Relaxed surfaces of PtNiS2 (P42/m)

Miller indices refer to the conventional cell with roughly a = 6.2 Å, c = 6.5 Å. A slab's termination, or an adsorbate's site, needn't be the most stable one. Unless it was free, the lattice is the bulk crystal's, which may come from another functional.

A (120) slab (16 Ni, 16 Pt and 32 S atoms), relaxed in r2SCAN with the first 28 atoms held:
64
Lattice="6.5787 0 0 0 13.8856 0 0 0 24.8118" pbc="T T F"
Pt 0 11.184 10.404
S 1.83 0.154 10.703
S 4.748 0.154 10.703
S 1.459 7.758 11.122
S 5.12 7.758 11.122
Pt 3.289 1.905 11.2
Ni 1.645 5.554 11.276
Ni 4.934 5.554 11.276
Ni 3.289 12.497 11.276
S 1.459 3.35 11.43
S 5.12 3.35 11.43
Pt 3.289 9.203 11.351
S 1.83 10.955 11.849
S 4.748 10.955 11.849
Pt 0 13.81 12.148
Ni 0 8.331 12.664
Pt 0 2.853 13.181
S 1.83 5.708 13.48
S 4.748 5.708 13.48
S 1.459 13.312 13.899
S 5.12 13.312 13.899
Pt 3.289 7.46 13.977
Pt 3.289 0.872 14.128
Ni 3.289 4.166 14.053
Ni 1.645 11.109 14.053
Ni 4.934 11.109 14.053
S 1.459 8.905 14.207
S 5.12 8.905 14.207
S 1.672 8.607 7.738
S 4.884 8.641 7.747
Ni 0.004 10.284 7.783
S 4.659 5.342 7.944
S 5.123 2.053 8.219
Ni 3.323 7.017 8.176
S 1.524 2.09 8.312
Pt 3.28 10.203 8.427
Pt 3.342 3.502 8.519
S 1.483 11.662 8.595
S 5.087 11.654 8.59
Ni 5.098 13.871 8.649
Ni 1.474 0.004 8.655
S 2.114 5.418 9.048
Pt 6.413 5.456 9.276
Pt 6.56 8.187 9.37
Ni 6.57 2.846 9.736
S 1.851 2.623 14.514
S 4.727 2.622 14.523
Pt 0.007 5.519 15.034
Ni 6.571 13.837 15.584
Pt 6.571 8.446 15.964
Pt 6.458 11.216 16.028
S 2.14 11.274 16.25
Ni 1.664 2.8 16.562
Ni 4.914 2.817 16.573
S 1.541 4.94 16.705
S 5.038 4.944 16.699
Pt 3.289 6.45 16.837
Pt 3.346 13.179 16.785
S 1.524 0.715 17.028
S 5.104 0.758 17.105
Ni 3.328 9.681 17.087
S 4.686 11.351 17.321
S 4.801 8.11 17.504
S 1.796 8.158 17.462

A (120) slab (32 Ni, 32 Pt and 64 S atoms), relaxed in r2SCAN:
128
Lattice="6.5787 0 0 0 27.7713 0 0 0 25.3285" pbc="T T F"
S 1.785 8.608 7.782
S 4.794 8.608 7.782
S 1.684 22.61 7.859
S 4.895 22.61 7.859
Ni 0 24.249 7.882
Ni 3.289 20.963 7.983
S 1.91 19.332 8.117
S 4.669 19.332 8.117
S 1.525 2.006 8.188
S 5.053 2.006 8.188
Ni 3.289 7.076 8.188
S 1.55 15.966 8.22
S 5.028 15.966 8.22
Pt 3.289 17.492 8.275
Pt 3.289 3.472 8.435
Pt 3.289 10.301 8.413
S 1.581 11.845 8.595
S 4.998 11.845 8.595
Pt 3.289 24.155 8.588
S 2.044 5.414 8.706
S 4.534 5.414 8.706
S 1.482 25.585 8.763
S 5.096 25.585 8.763
Ni 1.771 13.952 8.879
Ni 4.808 13.952 8.879
Ni 1.496 27.768 8.854
Ni 5.083 27.768 8.854
Pt 0 8.278 9.306
Pt 0 19.429 9.303
Pt 0 5.504 9.392
Pt 0 22.139 9.484
Ni 0 2.848 9.566
Ni 0 16.795 9.588
Pt 0 11.204 10.188
Pt 0 25.062 10.548
S 1.82 0.154 10.943
S 4.759 0.154 10.943
S 1.499 7.783 11.036
S 5.08 7.783 11.036
S 1.839 14.133 10.972
S 4.739 14.133 10.972
Ni 1.832 5.59 11.11
Ni 4.747 5.59 11.11
Pt 3.289 1.936 11.177
S 1.477 3.392 11.201
S 5.101 3.392 11.201
Pt 3.289 9.248 11.225
Pt 3.289 15.942 11.213
S 1.446 17.362 11.221
S 5.133 17.362 11.221
S 1.469 21.65 11.215
S 5.109 21.65 11.215
Ni 3.289 12.555 11.329
Pt 3.289 23.08 11.438
Ni 3.289 26.382 11.44
Ni 1.391 19.509 11.457
Ni 5.187 19.509 11.457
S 1.81 10.98 11.717
S 4.769 10.98 11.717
S 1.851 24.828 11.983
S 4.728 24.828 11.983
Pt 0 13.833 12.394
Pt 0 27.66 12.387
Ni 0 8.276 12.594
Ni 0 22.273 12.734
Pt 0 2.889 12.941
Pt 0 16.715 12.934
S 1.851 5.72 13.346
S 4.728 5.72 13.346
S 1.81 19.569 13.611
S 4.769 19.569 13.611
Ni 3.289 4.166 13.888
Pt 3.289 7.469 13.89
Ni 1.391 11.039 13.872
Ni 5.187 11.039 13.872
Ni 3.289 17.994 14
S 1.469 8.898 14.113
S 5.109 8.898 14.113
S 1.446 13.186 14.107
S 5.133 13.186 14.107
Pt 3.289 14.606 14.115
Pt 3.289 21.3 14.104
S 1.477 27.156 14.127
S 5.101 27.156 14.127
Pt 3.289 0.841 14.151
Ni 1.832 24.959 14.218
Ni 4.747 24.959 14.218
S 1.499 22.765 14.292
S 5.08 22.765 14.292
S 1.82 2.623 14.385
S 4.759 2.623 14.385
S 1.839 16.415 14.356
S 4.739 16.415 14.356
Pt 0 5.486 14.781
Pt 0 19.345 15.14
Ni 0 13.754 15.74
Pt 0 8.41 15.845
Ni 0 27.7 15.762
Pt 0 25.044 15.937
Pt 0 11.119 16.026
Pt 0 22.271 16.023
Ni 1.771 16.596 16.449
Ni 4.808 16.596 16.449
Ni 1.496 2.78 16.474
Ni 5.083 2.78 16.474
S 1.482 4.963 16.565
S 5.096 4.963 16.565
S 2.044 25.135 16.623
S 4.534 25.135 16.623
Pt 3.289 6.394 16.74
S 1.581 18.703 16.734
S 4.998 18.703 16.734
Pt 3.289 20.247 16.915
Pt 3.289 27.076 16.893
S 1.525 0.771 17.14
S 5.053 0.771 17.14
Pt 3.289 13.056 17.053
S 1.55 14.583 17.109
S 5.028 14.583 17.109
Ni 3.289 23.473 17.141
S 1.91 11.217 17.212
S 4.669 11.217 17.212
Ni 3.289 9.586 17.345
Ni 0 6.299 17.446
S 1.684 7.939 17.47
S 4.895 7.939 17.47
S 1.785 21.941 17.546
S 4.794 21.941 17.546

A (121) slab (20 Ni, 20 Pt and 40 S atoms), relaxed in r2SCAN:
80
Lattice="9.0467 0 0 0.5215 10.9605 0 0 0 26.6449" pbc="T T F"
S 5.285 7.916 7.167
S 8.786 2.553 7.39
S 2.82 10.089 7.705
Ni 1.082 0.922 7.851
Pt 3.734 6.459 7.946
S 6.878 5.21 8.131
Pt 5.148 10.004 8.148
Ni 7.182 7.422 8.176
S 7.476 9.633 8.191
Ni 6.888 2.015 8.274
Pt 9.151 4.702 8.339
S 2.416 4.641 8.67
Pt 1.651 8.395 8.763
S 4.978 1.207 9.008
Ni 3.577 2.856 9.077
S 9.018 6.843 9.242
S 0.502 0.648 9.824
S 4.578 6.341 9.998
Ni 6.021 4.714 10.131
S 7.144 2.831 10.216
Pt 8.437 10.035 10.293
Pt 0.359 2.771 10.724
Ni 2.666 5.596 10.708
Ni 2.381 0.128 10.8
Pt 4.903 8.486 10.802
S 2.62 8.928 10.75
S 2.635 2.298 10.892
Pt 5.868 1.168 11.209
S 7.175 8.4 11.326
Ni 8.344 6.53 11.367
S 0.763 4.899 11.574
S 4.758 10.567 11.853
S 5.337 4.35 12.248
S 9.312 10.035 12.478
S 2.891 6.488 12.713
Ni 1.678 8.346 12.663
Pt 3.713 2.791 12.889
S 6.887 1.636 13.281
Ni 7.176 3.822 13.322
Pt 5.175 6.443 13.252
Ni 7.437 9.303 13.322
Pt 0.131 1.202 13.393
S 7.465 6.009 13.364
Pt 1.593 4.854 13.755
S 2.415 1.157 13.932
Ni 4.149 10.259 13.982
S 5.562 8.57 14.167
S 9.015 3.295 14.397
S 1.069 8.039 14.792
S 4.543 2.746 15.071
Ni 6.008 1.115 15.278
S 7.698 10.206 15.319
Pt 8.484 6.477 15.435
S 2.67 5.347 15.753
Ni 2.925 7.517 15.845
Pt 0.924 10.12 15.843
Ni 2.639 2.049 15.936
Pt 4.947 4.874 15.921
S 3.207 9.678 15.895
S 7.208 4.814 16.429
Pt 6.436 8.57 16.352
Ni 8.331 2.931 16.514
S 0.728 1.304 16.647
S 4.803 6.997 16.821
S 5.334 0.802 17.403
Ni 1.729 4.789 17.568
S 0.328 6.438 17.637
Pt 4.176 10.21 17.882
S 2.889 3.004 17.974
Pt 5.201 2.943 18.306
Ni 7.465 5.63 18.371
Ni 7.171 0.223 18.469
S 7.474 2.435 18.514
Pt 0.679 8.602 18.496
S 7.398 8.972 18.453
Pt 1.572 1.186 18.699
Ni 4.224 6.723 18.794
S 3.007 8.516 18.94
S 5.566 5.092 19.255
S 0.542 10.69 19.477

A (110) slab (12 Ni, 12 Pt and 24 S atoms), relaxed in r2SCAN with the first 22 atoms held:
48
Lattice="6.5787 0 0 0 8.7821 0 0 0 27.5051" pbc="T T F"
S 1.459 3.84 11.501
S 5.12 3.84 11.501
S 1.459 0.551 11.613
S 5.12 0.551 11.613
Ni 0 2.196 11.557
Ni 3.289 6.587 11.557
Pt 0 5.344 12.527
Pt 3.289 3.165 12.799
S 1.83 6.643 13.202
S 4.748 6.643 13.202
Ni 1.645 0 13.753
Ni 4.934 0 13.753
S 1.83 2.139 14.304
S 4.748 2.139 14.304
Pt 3.289 5.617 14.706
Pt 0 3.438 14.978
Ni 3.289 2.196 15.948
Ni 0 6.587 15.948
S 1.459 8.231 15.892
S 5.12 8.231 15.892
S 1.459 4.942 16.004
S 5.12 4.942 16.004
S 1.755 8.629 7.035
S 4.823 8.629 7.035
Ni 3.289 1.325 7.564
Pt 0 0.945 8.151
Pt 3.289 7.467 8.395
S 1.779 2.307 8.792
S 4.799 2.307 8.792
Ni 1.738 4.382 9.484
Ni 4.84 4.382 9.484
S 1.807 6.5 9.881
S 4.772 6.5 9.881
Pt 3.289 1.281 10.324
Pt 0 7.819 10.573
Pt 0 0.971 16.843
Pt 3.289 7.534 17.318
S 1.751 2.331 17.686
S 4.827 2.331 17.686
Ni 1.534 4.476 18.038
Ni 5.045 4.476 18.038
S 1.754 6.451 18.755
S 4.825 6.451 18.755
Pt 3.289 1.252 19.101
Ni 0 1.747 19.315
Pt 0 7.801 19.391
S 1.478 0.597 20.386
S 5.101 0.597 20.386

A (352) slab (44 Ni, 44 Pt and 88 S atoms), relaxed in r2SCAN:
176
Lattice="10.9729 0 0 -4.8041 22.8186 0 0 0 26.1131" pbc="T T F"
S 2.848 4.739 7.196
S 3.527 8.932 7.65
Ni 3.187 6.848 7.757
S 0.851 6.973 7.94
S 5.718 11.383 7.88
S -1.91 13.867 8.031
S 3.638 22.499 8.003
S 0.831 2.29 8.055
S 5.405 6.792 8.07
Pt 5.729 9.099 8.134
Pt 4.386 3.422 8.197
Pt 0.8 4.624 8.242
S -1.584 18.784 8.175
Ni 10.045 1.08 8.343
Ni 7.358 12.669 8.329
Ni -1.393 7.172 8.556
S 3.944 13.655 8.821
S -1.133 9.575 8.929
S 7.239 16.325 8.86
Pt 6.301 0.031 8.958
S 1.077 20.552 8.963
Ni -1.151 20.772 9.014
S -3.367 20.988 9.027
S 6.277 2.356 9.059
S 9.627 5.036 9.056
Pt -0.087 17.37 9.108
Ni 4.241 20.726 9.069
Ni 5.618 14.944 9.215
Pt -3.666 18.651 9.184
Pt 2.561 1.375 9.282
Ni 7.975 3.667 9.334
Pt 2.783 9.903 9.541
S 1.399 11.691 9.837
Ni -0.753 11.763 9.821
Ni 4.663 11.756 9.756
Pt 1.872 13.942 9.829
S 7.864 7.264 9.902
Pt 0.608 8.262 9.927
Pt -1.949 15.218 9.913
S 1.808 16.259 9.937
S -0.608 22.692 9.938
S 5.137 18.969 10.001
S 4.442 4.564 10.102
Ni 6.002 6.055 10.054
Pt 7.751 9.561 10.099
S 8.074 11.843 10.088
Ni 3.547 17.53 10.235
S 10.327 0.789 10.378
S -0.299 13.744 10.759
Pt 2.296 4.872 10.891
S 5.575 10.001 10.933
Ni 5.282 2.8 11.042
S 0.038 18.466 11.036
Ni 1.612 19.959 11.045
S 3.442 21.17 10.988
Pt -3.787 22.132 11.033
S 1.97 2.581 11.13
Pt 9.566 6.205 11.144
S 2.281 7.188 11.117
Ni 4.029 8.476 11.142
Ni -0.204 2.774 11.163
S 8.594 2.948 11.238
Pt 8.216 0.649 11.298
S 5.897 14.647 11.257
S 3.853 12.193 11.815
Pt -2.112 18.755 11.816
Ni 2.03 10.941 11.909
S -2.42 16.437 11.903
Ni 0.851 16.681 11.943
S 0.238 4.755 11.998
S 0.467 9.388 11.967
Pt 7.535 13.15 11.955
Ni 6.358 16.636 12.02
S 6.067 1.045 12.114
S 4.171 16.803 12.126
Pt 5.175 20.083 12.091
Ni -0.285 22.3 12.119
Pt 3.777 14.507 12.159
S -2.102 21.05 12.191
S 6.42 5.654 12.259
Pt -1.681 9.785 12.801
S 6.809 18.602 12.888
S 4.379 3.217 13.015
S 8.975 7.5 13
Pt 5.564 11.108 12.996
Ni 0.041 13.402 12.958
S 1.633 14.92 12.987
S 1.022 0.399 13.126
Pt 8.064 4.211 13.117
Ni 1.327 7.659 13.057
Ni 6.814 7.659 13.057
S 4.652 7.819 13.113
S -1.725 12.102 13.098
Ni 2.613 1.917 13.156
S 2.015 19.536 13.225
Pt 4.335 5.534 13.312
S 7.207 9.664 13.854
S -0.048 17.087 13.922
Pt 9.85 0.812 13.954
S 7.561 14.274 13.999
Ni -1.865 15.837 13.994
Pt 3.648 18.055 14.022
S 4.653 21.334 13.987
S 2.188 5.931 14.146
S 2.417 10.564 14.115
Ni 2.466 21.501 14.094
Pt 6.093 2.168 14.159
Ni 0.625 4.378 14.204
Ni -3 21.457 14.17
S 0.27 21.701 14.211
S 9.775 3.126 14.298
Pt -0.038 19.382 14.297
Pt 5.411 14.67 14.815
S 7.73 0.671 14.856
S 5.034 12.371 14.875
Ni -1.374 6.843 14.971
S 0.373 8.131 14.996
Pt 4.061 9.114 14.969
Ni 2.859 12.544 14.95
S 0.684 12.738 14.983
Ni -2.628 12.519 15.071
Pt 1.638 16.006 15.08
S 5.381 16.968 15.125
Ni -3.762 18.178 15.068
S -2.188 19.671 15.077
S 8.052 5.318 15.18
Pt 0.359 10.447 15.222
S 2.953 1.575 15.354
S 3.3 14.53 15.735
Ni 5.276 20.607 15.878
S 5.553 3.476 16.025
Pt 5.876 5.758 16.014
S -1.788 10.755 16.011
Ni 7.626 9.264 16.059
S 3.686 19.169 16.113
Pt 4.603 0.101 16.2
Pt 2.046 7.057 16.186
S 5.763 8.055 16.212
S -1.542 15.446 16.175
S -3.958 21.878 16.176
Pt 0.782 1.377 16.284
S 1.256 3.628 16.276
Ni 3.407 3.556 16.292
Ni 8.964 3.563 16.357
Pt -0.128 5.416 16.572
Ni 5.652 11.652 16.779
Pt 0.094 13.944 16.831
Ni 8.009 0.375 16.898
Pt 1.517 19.486 16.929
Ni 4.582 17.412 17.044
Pt -2.063 20.768 17.005
S 4.001 10.282 17.057
S 7.35 12.963 17.054
S 1.217 17.149 17.086
Ni -0.998 17.366 17.099
S 3.787 5.744 17.184
Pt 7.326 15.288 17.155
S -3.227 17.585 17.151
S 9.683 1.664 17.292
S 1.584 21.812 17.253
Ni 4.047 8.147 17.557
Ni 6.27 2.649 17.784
Ni 3.582 14.239 17.77
Pt 1.854 10.695 17.871
Pt -1.731 11.897 17.916
S -0.565 19.354 17.938
Pt 7.898 6.22 17.979
S 8.222 8.527 18.043
S 4.565 1.452 18.082
S 1.823 13.029 18.058
S 5.185 15.638 18.11
S 7.91 3.936 18.233
S 1.804 8.346 18.173
Ni -0.533 8.471 18.356
S -0.872 6.387 18.463
S -0.193 10.579 18.917
